Relaxed structures from a DFT study of Mg in place of Al at the 180° domain wall on (21-30) in wurtzite AlN

They can include metastable forms and reference structures, such as a clean host or a free molecule. Learned potentials proposed many of the starting structures, and made any amorphous part.

The defect with the wall at one place (Al107MgN108, charge -1), relaxed in r2SCAN+rVV10:
216
Lattice="9.8285 0 0 0 8.3758 0 -0.0001 2.9919 28.0527" pbc="T T T"
N 2.592 0.244 0.377
N 7.506 0.244 0.377
Al 4.516 0.256 0.384
Al 9.43 0.256 0.384
N 0.134 2.026 0.722
Al 2.058 2.013 0.727
N 5.048 2.026 0.723
Al 6.972 2.013 0.727
N 2.589 5.637 1.416
Al 4.517 5.639 1.427
N 7.502 5.637 1.416
Al 9.431 5.639 1.426
N 0.147 7.425 1.742
Al 2.042 7.419 1.737
N 5.061 7.425 1.743
Al 6.956 7.419 1.737
N 2.602 2.641 2.432
Al 4.499 2.639 2.432
N 7.516 2.641 2.432
Al 9.414 2.64 2.43
N 0.145 4.429 2.774
Al 2.044 4.434 2.775
N 5.059 4.429 2.777
Al 6.957 4.434 2.776
N 2.599 8.024 3.463
Al 4.5 8.025 3.475
N 7.513 8.024 3.463
Al 9.415 8.026 3.473
N 0.142 1.442 3.807
Al 2.045 1.441 3.817
N 5.056 1.443 3.81
Al 6.959 1.441 3.818
N 2.6 5.031 4.498
Al 4.501 5.03 4.511
N 7.513 5.031 4.499
Al 9.415 5.031 4.505
N 0.142 6.825 4.84
Al 2.046 6.826 4.85
N 5.057 6.825 4.844
Al 6.96 6.826 4.85
N 2.6 2.04 5.534
Al 4.503 2.039 5.545
N 7.514 2.04 5.535
Al 9.417 2.04 5.541
N 0.143 3.834 5.869
Al 2.046 3.835 5.887
N 5.057 3.833 5.88
Al 6.959 3.835 5.888
N 2.6 7.424 6.568
Al 4.503 7.423 6.581
N 7.514 7.424 6.568
Al 9.418 7.423 6.577
N 0.143 0.841 6.908
Al 2.045 0.842 6.925
N 5.058 0.842 6.915
Al 6.961 0.843 6.927
N 2.604 4.433 7.601
Al 4.505 4.431 7.62
N 7.513 4.434 7.603
Al 9.417 4.432 7.603
N 0.143 6.223 7.94
Al 2.046 6.225 7.958
N 5.058 6.228 7.95
Al 6.959 6.228 7.959
N 2.601 1.438 8.639
N 7.517 1.439 8.641
Al 9.422 1.441 8.648
Al 4.503 1.441 8.654
N 0.144 3.239 8.953
Al 2.044 3.234 8.993
N 5.061 3.233 8.987
Al 6.961 3.234 8.996
N 2.605 6.825 9.672
Al 4.501 6.823 9.695
N 7.517 6.826 9.673
Al 9.417 6.815 9.686
N 0.147 8.596 9.998
Al 2.043 8.615 10.037
N 5.063 8.616 10.021
Al 6.96 8.618 10.038
N 2.616 3.836 10.701
Al 4.503 3.838 10.735
N 7.521 3.839 10.708
Al 9.423 3.832 10.707
N 0.134 5.624 11.038
Al 2.059 5.614 11.043
N 5.048 5.624 11.043
Al 6.977 5.621 11.046
N 2.605 9.223 11.726
Al 4.521 9.248 11.744
N 7.504 9.227 11.734
Al 9.437 9.246 11.714
N 0.161 2.601 11.948
Al 2.041 2.624 12.082
N 5.074 2.638 12.079
Al 6.994 2.63 12.094
N 2.167 6.228 12.838
N 7.063 6.238 12.839
Al 5.149 6.248 12.858
Al 0.235 6.257 12.866
Al 2.688 7.999 13.194
N 4.614 8.017 13.197
Al 7.621 8 13.198
N 9.542 8.038 13.184
N 2.285 3.223 13.849
Mg 0.148 3.239 13.895
Al 5.12 3.244 13.897
N 7.087 3.244 13.904
Al 2.709 5.004 14.194
N 4.616 5.048 14.223
Al 7.628 5.05 14.219
N 9.48 5.173 14.247
Al 0.243 8.616 14.926
N 2.15 8.612 14.911
Al 5.164 8.617 14.908
N 7.055 8.604 14.911
Al 2.705 2.043 15.227
N 4.617 2.026 15.274
Al 7.625 2.023 15.274
N 9.479 1.94 15.377
Al 0.246 5.636 15.943
N 2.156 5.622 15.945
Al 5.158 5.633 15.95
N 7.05 5.631 15.967
Al 2.7 7.417 16.286
N 4.602 7.425 16.303
Al 7.628 7.418 16.294
N 9.525 7.415 16.328
Al 0.244 2.614 16.994
N 2.154 2.63 16.988
Al 5.158 2.634 16.988
N 7.05 2.637 17.009
Al 2.697 4.426 17.317
N 4.6 4.43 17.336
Al 7.62 4.428 17.323
N 9.523 4.423 17.339
Al 0.246 8.024 18.026
N 2.151 8.02 18.029
Al 5.161 8.022 18.016
N 7.063 8.023 18.03
Al 2.702 9.815 18.359
N 4.604 9.813 18.38
Al 7.623 9.817 18.368
N 9.523 9.812 18.41
Al 0.246 5.027 19.05
Al 5.161 5.028 19.049
N 2.149 5.028 19.062
N 7.064 5.03 19.066
Al 2.704 6.823 19.395
N 4.607 6.823 19.409
Al 7.62 6.824 19.398
N 9.522 6.821 19.416
Al 0.25 10.414 20.104
N 2.153 10.415 20.104
Al 5.161 10.413 20.091
N 7.063 10.415 20.107
Al 2.705 3.834 20.431
N 4.608 3.833 20.444
Al 7.62 3.833 20.434
N 9.522 3.834 20.45
Al 0.248 7.422 21.128
N 2.152 7.423 21.135
Al 5.163 7.422 21.124
N 7.065 7.423 21.136
Al 2.707 9.217 21.471
N 4.609 9.216 21.483
Al 7.621 9.218 21.474
N 9.523 9.215 21.492
Al 0.249 4.432 22.163
N 2.152 4.432 22.169
Al 5.163 4.431 22.16
N 7.065 4.432 22.171
Al 2.707 6.226 22.506
N 4.609 6.225 22.514
Al 7.621 6.226 22.507
N 9.523 6.225 22.518
Al 0.249 9.815 23.205
N 2.153 9.816 23.208
Al 5.163 9.815 23.2
N 7.066 9.817 23.209
Al 2.708 3.236 23.54
N 4.609 3.236 23.549
Al 7.622 3.236 23.541
N 9.524 3.236 23.551
Al 0.25 6.825 24.234
N 2.152 6.823 24.24
Al 5.164 6.825 24.232
N 7.066 6.823 24.24
Al 2.709 8.616 24.577
N 4.61 8.617 24.587
Al 7.623 8.616 24.577
N 9.524 8.617 24.59
Al 0.251 3.832 25.275
N 2.149 3.837 25.272
Al 5.165 3.832 25.274
N 7.063 3.837 25.273
Al 2.709 5.627 25.619
N 4.607 5.624 25.617
Al 7.623 5.626 25.619
N 9.521 5.625 25.619
Al 0.253 9.223 26.314
N 2.148 9.217 26.308
Al 5.167 9.223 26.313
N 7.061 9.217 26.308
Al 2.692 11.003 26.623
N 4.62 11.005 26.634
Al 7.606 11.003 26.623
N 9.534 11.006 26.634
N 2.161 6.239 27.327
N 7.075 6.239 27.327
Al 0.236 6.253 27.323
Al 5.15 6.252 27.323
Al 2.693 8.01 27.666
N 4.617 8.021 27.673
Al 7.607 8.01 27.666
N 9.531 8.021 27.673

The defect with the wall at one place (Al107MgN108, charge -1), relaxed in r2SCAN+rVV10:
216
Lattice="9.8285 0 0 0 8.3758 0 -0.0001 2.9919 28.0527" pbc="T T T"
N 2.592 0.244 0.377
N 7.506 0.244 0.377
Al 4.516 0.256 0.384
Al 9.43 0.256 0.384
N 0.134 2.026 0.722
Al 2.058 2.013 0.727
N 5.048 2.026 0.723
Al 6.972 2.013 0.727
N 2.589 5.637 1.415
Al 4.516 5.639 1.427
N 7.502 5.637 1.415
Al 9.431 5.64 1.425
N 0.147 7.425 1.742
Al 2.041 7.419 1.737
N 5.061 7.425 1.743
Al 6.955 7.419 1.737
N 2.602 2.642 2.432
Al 4.499 2.64 2.432
N 7.516 2.642 2.432
Al 9.413 2.64 2.43
N 0.145 4.43 2.774
Al 2.043 4.435 2.775
N 5.059 4.429 2.777
Al 6.957 4.435 2.775
N 2.599 8.024 3.463
Al 4.5 8.026 3.474
N 7.512 8.024 3.463
Al 9.414 8.026 3.473
N 0.142 1.443 3.807
Al 2.044 1.441 3.817
N 5.056 1.443 3.81
Al 6.958 1.441 3.818
N 2.599 5.031 4.498
Al 4.5 5.03 4.51
N 7.512 5.031 4.498
Al 9.414 5.031 4.504
N 0.141 6.825 4.84
N 5.056 6.826 4.844
Al 6.959 6.827 4.85
Al 2.045 6.826 4.85
N 2.599 2.04 5.534
Al 4.502 2.039 5.545
N 7.513 2.04 5.535
Al 9.416 2.04 5.541
N 0.142 3.834 5.867
Al 2.045 3.835 5.886
N 5.056 3.834 5.878
Al 6.958 3.835 5.886
N 2.599 7.425 6.568
Al 4.501 7.424 6.58
N 7.513 7.425 6.567
Al 9.417 7.424 6.577
N 0.142 0.842 6.908
Al 2.044 0.843 6.925
N 5.057 0.843 6.916
Al 6.96 0.844 6.926
N 2.603 4.433 7.599
Al 4.503 4.432 7.617
N 7.511 4.434 7.599
Al 9.415 4.433 7.6
N 0.142 6.222 7.939
N 5.056 6.227 7.949
Al 2.045 6.225 7.96
Al 6.958 6.227 7.958
N 2.6 1.441 8.641
N 7.516 1.442 8.642
Al 4.503 1.442 8.656
Al 9.422 1.442 8.651
N 0.143 3.243 8.951
Al 2.043 3.239 8.994
N 5.059 3.236 8.984
Al 6.96 3.238 8.995
N 2.6 6.821 9.674
Al 4.5 6.826 9.689
N 7.512 6.823 9.671
Al 9.416 6.816 9.68
N 0.142 8.597 9.999
Al 2.042 8.614 10.031
N 5.059 8.619 10.023
Al 6.96 8.617 10.031
N 2.612 3.841 10.702
Al 4.504 3.833 10.731
N 7.517 3.843 10.705
Al 9.422 3.828 10.704
N 0.143 5.63 11.058
Al 2.041 5.623 11.076
N 5.058 5.629 11.059
Al 6.955 5.628 11.069
N 2.614 9.209 11.743
N 7.518 9.214 11.748
Al 9.421 9.226 11.74
Al 4.501 9.231 11.768
N 0.156 2.591 11.941
Al 2.039 2.627 12.075
N 5.071 2.632 12.074
Al 6.995 2.633 12.086
N 2.598 6.242 12.773
N 7.484 6.248 12.761
Al 4.521 6.257 12.781
Al 9.42 6.275 12.788
N 0.136 8.045 13.117
Al 2.056 8.014 13.117
N 5.045 8.031 13.125
Al 6.969 8.014 13.12
N 2.276 3.217 13.845
Mg 0.151 3.238 13.887
Al 5.126 3.247 13.89
N 7.085 3.236 13.899
Al 2.688 4.985 14.221
N 4.632 5.035 14.236
Al 7.618 5.028 14.246
N 9.5 5.156 14.265
N 2.168 8.614 14.928
Al 5.145 8.625 14.94
N 7.063 8.608 14.933
Al 0.231 8.618 14.955
Al 2.707 2.037 15.223
N 4.615 2.032 15.272
Al 7.628 2.015 15.271
N 9.48 1.944 15.375
Al 0.252 5.635 15.943
Al 5.162 5.63 15.944
N 2.158 5.623 15.951
N 7.051 5.631 15.97
Al 2.704 7.418 16.283
N 4.601 7.42 16.306
Al 7.631 7.418 16.29
N 9.526 7.411 16.332
Al 0.247 2.617 16.994
N 2.156 2.631 16.987
Al 5.16 2.637 16.988
N 7.053 2.638 17.007
Al 2.701 4.424 17.322
N 4.603 4.431 17.338
Al 7.623 4.427 17.327
N 9.525 4.424 17.343
Al 0.249 8.024 18.03
N 2.153 8.018 18.03
Al 5.164 8.02 18.02
N 7.065 8.021 18.032
Al 2.704 9.814 18.358
N 4.606 9.812 18.378
Al 7.624 9.816 18.367
N 9.525 9.811 18.409
Al 0.248 5.026 19.052
N 2.151 5.028 19.064
Al 5.163 5.028 19.05
N 7.066 5.03 19.068
Al 2.706 6.823 19.397
N 4.609 6.822 19.411
Al 7.622 6.824 19.399
N 9.524 6.82 19.419
Al 0.252 10.414 20.104
N 2.155 10.414 20.104
Al 5.163 10.413 20.091
N 7.064 10.414 20.107
Al 2.707 3.833 20.433
N 4.609 3.832 20.445
Al 7.621 3.832 20.435
N 9.524 3.833 20.451
Al 0.25 7.422 21.13
N 2.153 7.423 21.137
Al 5.164 7.422 21.125
N 7.067 7.423 21.138
Al 2.708 9.217 21.472
N 4.61 9.216 21.483
Al 7.622 9.217 21.474
N 9.525 9.215 21.492
Al 0.25 4.432 22.164
N 2.153 4.432 22.171
Al 5.164 4.43 22.161
N 7.067 4.432 22.172
Al 2.708 6.226 22.507
N 4.61 6.225 22.515
Al 7.622 6.226 22.508
N 9.524 6.225 22.519
Al 0.25 9.815 23.205
N 2.154 9.816 23.208
Al 5.164 9.815 23.201
N 7.067 9.817 23.209
Al 2.709 3.236 23.54
N 4.61 3.235 23.55
Al 7.623 3.236 23.541
N 9.525 3.235 23.552
Al 0.251 6.825 24.235
N 2.153 6.823 24.241
Al 5.165 6.824 24.233
N 7.067 6.823 24.241
Al 2.71 8.616 24.577
N 4.611 8.617 24.587
Al 7.623 8.616 24.577
N 9.525 8.617 24.59
Al 0.252 3.832 25.276
N 2.15 3.837 25.273
Al 5.166 3.832 25.274
N 7.064 3.837 25.273
Al 2.71 5.626 25.619
N 4.607 5.624 25.618
Al 7.624 5.626 25.619
N 9.521 5.624 25.619
Al 0.253 9.223 26.315
N 2.148 9.217 26.308
Al 5.168 9.223 26.313
N 7.062 9.217 26.308
Al 2.693 11.003 26.623
N 4.62 11.005 26.634
Al 7.607 11.003 26.624
N 9.535 11.005 26.634
N 2.161 6.239 27.327
N 7.075 6.239 27.327
Al 0.236 6.253 27.323
Al 5.15 6.252 27.323
Al 2.693 8.01 27.666
N 4.617 8.021 27.673
Al 7.607 8.01 27.666
N 9.531 8.021 27.673

The defect with the wall at one place (Al107MgN108, charge -1), relaxed in r2SCAN+rVV10:
216
Lattice="9.8285 0 0 0 8.3758 0 -0.0001 2.9919 28.0527" pbc="T T T"
N 2.596 0.244 0.379
N 7.51 0.244 0.379
Al 4.52 0.256 0.386
Al 9.434 0.256 0.386
N 0.138 2.026 0.724
Al 2.063 2.013 0.729
N 5.052 2.026 0.724
Al 6.977 2.013 0.729
N 2.593 5.637 1.417
Al 4.521 5.639 1.428
N 7.507 5.637 1.417
Al 9.435 5.64 1.427
N 0.151 7.425 1.743
Al 2.046 7.419 1.739
N 5.065 7.425 1.744
Al 6.96 7.419 1.739
N 2.606 2.642 2.433
Al 4.503 2.639 2.433
N 7.52 2.642 2.433
Al 9.418 2.64 2.432
N 0.149 4.43 2.776
Al 2.048 4.435 2.776
N 5.063 4.429 2.778
Al 6.962 4.435 2.777
N 2.603 8.024 3.465
Al 4.504 8.026 3.476
N 7.517 8.024 3.465
Al 9.418 8.026 3.475
N 0.146 1.443 3.809
Al 2.048 1.441 3.819
N 5.06 1.443 3.811
Al 6.963 1.441 3.819
N 2.604 5.031 4.499
Al 4.505 5.03 4.511
N 7.517 5.031 4.5
Al 9.419 5.031 4.506
N 0.146 6.825 4.842
N 5.06 6.825 4.845
Al 2.049 6.826 4.852
Al 6.964 6.826 4.853
N 2.603 2.041 5.536
Al 4.506 2.04 5.545
N 7.517 2.04 5.536
Al 9.42 2.04 5.542
N 0.146 3.834 5.87
Al 2.049 3.836 5.887
N 5.06 3.834 5.879
Al 6.962 3.835 5.889
N 2.604 7.425 6.57
Al 4.506 7.424 6.582
N 7.517 7.424 6.571
Al 9.42 7.424 6.58
N 0.146 0.842 6.909
Al 2.048 0.844 6.926
N 5.061 0.843 6.916
Al 6.964 0.843 6.928
N 2.606 4.434 7.6
Al 4.507 4.432 7.617
N 7.515 4.433 7.603
Al 9.418 4.433 7.603
N 0.146 6.223 7.942
Al 2.049 6.226 7.961
N 5.061 6.227 7.951
Al 6.963 6.226 7.963
N 2.603 1.443 8.641
N 7.52 1.44 8.641
Al 9.424 1.441 8.65
Al 4.506 1.442 8.655
N 0.145 3.241 8.955
Al 2.045 3.24 8.995
N 5.065 3.235 8.982
Al 6.966 3.235 9.002
N 2.606 6.825 9.675
Al 4.509 6.825 9.693
N 7.517 6.822 9.678
Al 9.421 6.816 9.686
N 0.145 8.601 10
Al 2.044 8.618 10.031
N 5.064 8.619 10.02
Al 6.965 8.619 10.034
N 2.618 3.845 10.699
Al 4.511 3.838 10.721
N 7.513 3.831 10.716
Al 9.424 3.825 10.707
N 0.144 5.629 11.06
Al 2.046 5.627 11.067
N 5.067 5.632 11.065
Al 6.968 5.623 11.073
N 2.619 9.21 11.745
N 7.515 9.215 11.749
Al 9.422 9.228 11.739
Al 4.508 9.217 11.764
N 0.189 2.594 11.951
Al 2.043 2.632 12.079
N 5.051 2.634 12.086
Al 6.961 2.635 12.133
N 2.618 6.237 12.779
Al 4.505 6.24 12.805
N 7.516 6.223 12.795
Al 9.419 6.251 12.816
N 0.129 8.043 13.11
Al 2.052 8.017 13.11
N 5.054 8.022 13.122
Al 6.983 8.012 13.121
N 7.393 3.217 13.849
N 2.58 3.253 13.806
Al 4.54 3.26 13.818
Mg 9.521 3.253 13.814
Al 2.053 5.045 14.157
N 5.036 5.048 14.17
Al 6.979 4.996 14.165
N 0.172 5.172 14.19
Al 0.229 8.613 14.948
N 2.162 8.606 14.924
Al 5.152 8.636 14.931
N 7.069 8.606 14.934
Al 2.671 2.016 15.264
N 4.594 2.023 15.28
Al 7.634 2.009 15.273
N 9.515 1.938 15.383
Al 0.252 5.646 15.979
N 2.192 5.633 15.991
Al 5.143 5.64 15.972
N 7.068 5.631 15.978
Al 2.715 7.418 16.287
N 4.608 7.431 16.305
Al 7.629 7.411 16.286
N 9.521 7.41 16.33
Al 0.248 2.618 16.998
N 2.153 2.637 17
Al 5.167 2.635 16.974
N 7.058 2.635 17.002
Al 2.714 4.427 17.328
N 4.612 4.426 17.343
Al 7.627 4.425 17.317
N 9.526 4.423 17.345
Al 0.251 8.027 18.03
N 2.155 8.024 18.031
Al 5.17 8.026 18.021
N 7.07 8.021 18.032
Al 2.71 9.816 18.366
N 4.611 9.816 18.378
Al 7.626 9.816 18.367
N 9.526 9.812 18.413
Al 0.253 5.026 19.056
N 2.156 5.027 19.071
Al 5.172 5.027 19.055
N 7.072 5.028 19.066
Al 2.709 6.823 19.397
N 4.614 6.822 19.409
Al 7.626 6.822 19.397
N 9.529 6.821 19.418
Al 0.255 10.414 20.107
N 2.159 10.415 20.108
Al 5.168 10.414 20.091
N 7.069 10.414 20.107
Al 2.712 3.834 20.438
N 4.614 3.833 20.447
Al 7.626 3.832 20.435
N 9.528 3.833 20.453
Al 0.254 7.422 21.13
N 2.158 7.423 21.138
Al 5.169 7.422 21.125
N 7.071 7.422 21.137
Al 2.713 9.217 21.474
N 4.615 9.216 21.483
Al 7.626 9.217 21.474
N 9.529 9.215 21.494
Al 0.255 4.432 22.166
N 2.158 4.432 22.174
Al 5.169 4.43 22.163
N 7.072 4.432 22.173
Al 2.712 6.226 22.508
N 4.615 6.225 22.516
Al 7.626 6.226 22.508
N 9.529 6.225 22.52
Al 0.254 9.815 23.207
N 2.158 9.816 23.21
Al 5.168 9.815 23.201
N 7.072 9.816 23.21
Al 2.713 3.235 23.543
Al 7.627 3.235 23.542
N 4.615 3.235 23.551
N 9.529 3.235 23.554
Al 0.255 6.825 24.236
N 2.158 6.823 24.242
Al 5.17 6.824 24.234
N 7.072 6.823 24.242
Al 2.714 8.616 24.579
N 4.615 8.617 24.588
Al 7.628 8.616 24.579
N 9.529 8.617 24.591
Al 0.256 3.832 25.277
N 2.154 3.837 25.275
Al 5.17 3.831 25.276
N 7.068 3.837 25.274
Al 2.714 5.626 25.62
N 4.612 5.624 25.619
Al 7.628 5.626 25.62
N 9.526 5.624 25.62
Al 0.258 9.223 26.316
N 2.152 9.217 26.309
Al 5.172 9.223 26.315
N 7.066 9.217 26.309
Al 2.697 11.002 26.625
N 4.625 11.005 26.635
Al 7.611 11.003 26.625
N 9.539 11.005 26.636
N 2.166 6.239 27.329
N 7.079 6.239 27.328
Al 0.241 6.253 27.325
Al 5.155 6.252 27.324
Al 2.698 8.01 27.668
N 4.622 8.021 27.674
Al 7.612 8.01 27.668
N 9.536 8.021 27.674

The defect with the wall at one place (Al107MgN108, charge -1), relaxed in r2SCAN+rVV10:
216
Lattice="9.8285 0 0 0 8.3758 0 -0.0001 2.9919 28.0527" pbc="T T T"
N 2.596 0.244 0.379
N 7.51 0.244 0.378
Al 4.52 0.256 0.386
Al 9.434 0.257 0.386
N 0.138 2.027 0.724
Al 2.062 2.013 0.729
N 5.052 2.027 0.724
Al 6.976 2.013 0.729
N 2.593 5.637 1.417
Al 4.52 5.639 1.429
N 7.506 5.636 1.417
Al 9.434 5.64 1.427
N 0.15 7.425 1.743
Al 2.045 7.419 1.739
N 5.065 7.425 1.744
Al 6.959 7.419 1.738
N 2.605 2.641 2.434
Al 4.502 2.639 2.433
N 7.519 2.641 2.433
Al 9.417 2.64 2.432
N 0.148 4.429 2.776
Al 2.047 4.434 2.777
N 5.062 4.429 2.779
Al 6.961 4.434 2.777
N 2.602 8.024 3.465
Al 4.503 8.025 3.476
N 7.515 8.024 3.465
Al 9.417 8.026 3.475
N 0.144 1.442 3.809
Al 2.047 1.441 3.819
N 5.059 1.442 3.812
Al 6.961 1.441 3.819
N 2.602 5.031 4.5
Al 4.503 5.03 4.511
N 7.515 5.031 4.5
Al 9.417 5.031 4.507
N 0.144 6.825 4.842
N 5.058 6.825 4.845
Al 2.047 6.826 4.852
Al 6.962 6.826 4.852
N 2.601 2.04 5.536
Al 4.504 2.039 5.546
N 7.515 2.04 5.536
Al 9.418 2.039 5.543
N 0.144 3.833 5.871
Al 2.047 3.835 5.888
N 5.058 3.833 5.88
Al 6.96 3.834 5.888
N 2.601 7.424 6.57
Al 4.503 7.423 6.582
N 7.515 7.424 6.569
Al 9.418 7.424 6.579
N 0.144 0.841 6.91
Al 2.046 0.843 6.927
N 5.058 0.842 6.916
Al 6.961 0.843 6.928
N 2.603 4.433 7.602
Al 4.504 4.431 7.617
N 7.513 4.433 7.602
Al 9.416 4.432 7.605
N 0.144 6.223 7.942
Al 2.046 6.225 7.961
N 5.058 6.226 7.95
Al 6.96 6.226 7.961
N 2.6 1.442 8.643
N 7.516 1.44 8.641
Al 4.503 1.441 8.655
Al 9.421 1.441 8.651
N 0.142 3.24 8.957
Al 2.042 3.239 8.997
N 5.06 3.235 8.984
Al 6.963 3.236 8.999
N 2.603 6.823 9.674
Al 4.504 6.823 9.691
N 7.514 6.822 9.674
Al 9.417 6.816 9.684
N 0.142 8.6 10.002
Al 2.042 8.616 10.035
N 5.06 8.617 10.02
Al 6.963 8.618 10.035
N 2.612 3.844 10.704
Al 4.505 3.836 10.725
N 7.51 3.834 10.711
Al 9.422 3.824 10.713
N 0.141 5.631 11.058
Al 2.042 5.628 11.068
N 5.063 5.632 11.063
Al 6.965 5.627 11.07
N 2.612 9.203 11.749
N 7.509 9.214 11.749
Al 9.421 9.23 11.738
Al 4.505 9.217 11.759
N 0.181 2.597 11.965
Al 2.037 2.628 12.085
N 5.04 2.634 12.09
Al 6.952 2.637 12.114
N 2.612 6.236 12.78
Al 4.502 6.232 12.802
N 7.512 6.23 12.789
Al 9.419 6.244 12.812
N 0.14 8.045 13.129
Al 2.037 8.021 13.143
N 5.068 8.023 13.139
Al 6.965 8.02 13.146
N 2.591 3.23 13.832
Al 4.506 3.241 13.843
N 7.4 3.228 13.83
Mg 9.449 3.237 13.844
Al 6.969 5.007 14.149
Al 2.048 5.036 14.153
N 5.025 5.04 14.167
N 0.165 5.16 14.185
N 2.607 8.614 14.851
Al 4.522 8.642 14.852
N 7.498 8.619 14.862
Al 9.435 8.634 14.87
Al 2.048 2.009 15.208
N 5.03 2.032 15.221
Al 6.969 2.028 15.186
N 0.169 1.943 15.315
N 2.186 5.628 15.987
Al 5.145 5.64 15.967
N 7.065 5.621 15.968
Al 0.251 5.652 15.97
Al 2.702 7.398 16.311
N 4.627 7.415 16.322
Al 7.607 7.388 16.311
N 9.522 7.401 16.342
Al 0.255 2.628 17.028
N 2.192 2.649 17.03
Al 5.146 2.643 17.012
N 7.072 2.637 17.014
Al 2.723 4.427 17.328
N 4.617 4.434 17.346
Al 7.634 4.418 17.31
N 9.529 4.426 17.343
Al 0.255 8.029 18.018
N 2.156 8.028 18.032
Al 5.175 8.024 18.018
N 7.069 8.023 18.034
Al 2.719 9.819 18.367
N 4.615 9.81 18.387
Al 7.629 9.817 18.36
N 9.525 9.812 18.407
Al 0.257 5.032 19.055
N 2.16 5.034 19.072
Al 5.177 5.033 19.057
N 7.078 5.03 19.063
Al 2.712 6.826 19.401
N 4.616 6.826 19.413
Al 7.632 6.823 19.4
N 9.533 6.826 19.417
Al 0.258 10.414 20.106
N 2.161 10.415 20.111
Al 5.174 10.414 20.097
N 7.073 10.414 20.106
Al 2.714 3.835 20.436
N 4.618 3.834 20.446
Al 7.629 3.834 20.432
N 9.532 3.834 20.45
Al 0.257 7.424 21.129
N 2.16 7.426 21.14
Al 5.172 7.424 21.127
N 7.074 7.424 21.138
Al 2.715 9.219 21.477
N 4.618 9.217 21.487
Al 7.629 9.218 21.474
N 9.531 9.216 21.493
Al 0.257 4.433 22.165
N 2.16 4.433 22.174
Al 5.172 4.431 22.163
N 7.074 4.433 22.171
Al 2.714 6.227 22.509
N 4.617 6.226 22.517
Al 7.629 6.226 22.508
N 9.531 6.226 22.519
Al 0.256 9.816 23.207
N 2.16 9.818 23.212
Al 5.171 9.816 23.204
N 7.074 9.817 23.21
Al 2.715 3.237 23.543
Al 7.629 3.237 23.542
N 4.617 3.236 23.552
N 9.531 3.236 23.553
Al 0.257 6.825 24.236
N 2.159 6.824 24.242
Al 5.171 6.825 24.235
N 7.074 6.823 24.242
Al 2.716 8.616 24.58
N 4.617 8.618 24.589
Al 7.629 8.616 24.579
N 9.531 8.617 24.591
Al 0.257 3.832 25.277
N 2.155 3.837 25.275
Al 5.171 3.832 25.276
N 7.07 3.837 25.274
Al 2.716 5.627 25.621
N 4.613 5.625 25.619
Al 7.63 5.627 25.62
N 9.527 5.625 25.62
Al 0.259 9.223 26.317
N 2.153 9.217 26.31
Al 5.173 9.223 26.316
N 7.067 9.217 26.309
Al 2.698 11.003 26.625
N 4.626 11.006 26.636
Al 7.612 11.003 26.625
N 9.54 11.006 26.636
N 2.166 6.239 27.329
N 7.08 6.239 27.329
Al 0.241 6.253 27.325
Al 5.155 6.253 27.325
Al 2.698 8.01 27.669
N 4.622 8.022 27.675
Al 7.612 8.01 27.668
N 9.536 8.022 27.675
